Relaxed structures from a DFT study of gaseous SiMe3(SH); name: trimethyl(sulfanyl)silane

They can include metastable forms and fragments. An ion may have rearranged or come apart. Learned potentials proposed many of the starting structures.

The neutral form of SiMe3(SH) (3 C, 10 H, 1 S and 1 Si atoms, singlet), relaxed in ωB97X-D3(BJ):
15
pbc="F F F"
Si -0.098 -0.228 0.053
C -1.774 0.346 -0.532
H -2.518 0.285 0.278
H -2.131 -0.267 -1.374
H -1.723 1.394 -0.87
C 0.493 0.788 1.504
H -0.236 0.756 2.328
H 0.637 1.84 1.207
H 1.455 0.41 1.887
C 1.158 -0.158 -1.327
H 2.131 -0.554 -0.997
H 0.824 -0.755 -2.19
H 1.31 0.882 -1.661
S -0.402 -2.268 0.664
H 0.874 -2.472 1.029

The cation of SiMe3(SH) (3 C, 10 H, 1 S and 1 Si atoms, charge +1, doublet), relaxed in ωB97X-D3(BJ):
15
pbc="F F F"
Si 0.062 -0.059 -0.059
C -1.728 0.186 -0.454
H -2.381 0.028 0.417
H -2.067 -0.447 -1.287
H -1.845 1.238 -0.77
C 0.655 0.73 1.504
H -0.03 0.567 2.349
H 0.7 1.818 1.319
H 1.668 0.403 1.784
C 1.225 -0.02 -1.487
H 2.241 -0.332 -1.203
H 0.876 -0.645 -2.323
H 1.289 1.018 -1.855
S 0.09 -2.297 0.507
H -0.756 -2.191 1.557
